Relaxed crystal structures

Ca4OSe3 (Pmn21), relaxed in r2SCAN:
{"group": "Pmn2_1", "cell": {"a": 9.252, "b": 8.178, "c": 5.89}, "sites": [["Ca", "2a", 0, 0.1032, 0.0653], ["Ca", "2a", 0, 0.8146, 0.5], ["Ca", "4b", 0.2186, 0.6863, 0.063], ["O", "2a", 0, 0.8203, 0.1186], ["Se", "2a", 0, 0.1467, 0.572], ["Se", "4b", 0.2369, 0.3333, 0.071]]}

Ca4OSe3 (P21), no spin, relaxed in r2SCAN:
{"group": "P2_1", "cell": {"a": 8.169, "b": 5.891, "c": 9.253, "beta": 91.63}, "sites": [["Ca", "2a", 0.1033, 0.0653, 0.7541], ["Ca", "2a", 0.8142, 0.5, 0.745], ["Ca", "2a", 0.6844, 0.0636, 0.9613], ["Ca", "2a", 0.6874, 0.0623, 0.5244], ["O", "2a", 0.8202, 0.1186, 0.7458], ["Se", "2a", 0.1469, 0.572, 0.754], ["Se", "2a", 0.3331, 0.0715, 0.9961], ["Se", "2a", 0.3339, 0.0704, 0.5225]]}

Sr4OS3 (Pmn21), relaxed in r2SCAN:
{"group": "Pmn2_1", "cell": {"a": 9.662, "b": 8.369, "c": 5.973}, "sites": [["Sr", "2a", 0, 0.1214, 0.0445], ["Sr", "2a", 0, 0.8188, 0.5], ["Sr", "4b", 0.2264, 0.6819, 0.0437], ["O", "2a", 0, 0.8232, 0.0925], ["S", "2a", 0, 0.1535, 0.5493], ["S", "4b", 0.2407, 0.332, 0.0489]]}

Mg4OSe3 (Pmn21), relaxed in r2SCAN:
{"group": "Pmn2_1", "cell": {"a": 7.935, "b": 6.871, "c": 6.33}, "sites": [["Mg", "2a", 0, 0.1031, 0], ["Mg", "2a", 0, 0.8201, 0.4155], ["Mg", "4b", 0.2117, 0.6881, 0.0005], ["O", "2a", 0, 0.8244, 0.0995], ["Se", "2a", 0, 0.1515, 0.5954], ["Se", "4b", 0.2462, 0.327, 0.0971]]}

Ca4OS3 (Pmn21), relaxed in r2SCAN:
{"group": "Pmn2_1", "cell": {"a": 9.045, "b": 7.897, "c": 5.625}, "sites": [["Ca", "2a", 0, 0.1169, 0.0501], ["Ca", "2a", 0, 0.8188, 0.5], ["Ca", "4b", 0.2246, 0.6827, 0.0491], ["O", "2a", 0, 0.823, 0.0952], ["S", "2a", 0, 0.1514, 0.5553], ["S", "4b", 0.2409, 0.332, 0.0547]]}

Be4OS3 (Pmn21), relaxed in r2SCAN:
{"group": "Pmn2_1", "cell": {"a": 6.524, "b": 5.635, "c": 5.342}, "sites": [["Be", "2a", 0, 0.1108, 0], ["Be", "2a", 0, 0.823, 0.4229], ["Be", "4b", 0.2135, 0.6866, -0.0017], ["O", "2a", 0, 0.8269, 0.105], ["S", "2a", 0, 0.1526, 0.6056], ["S", "4b", 0.2485, 0.3274, 0.1049]]}
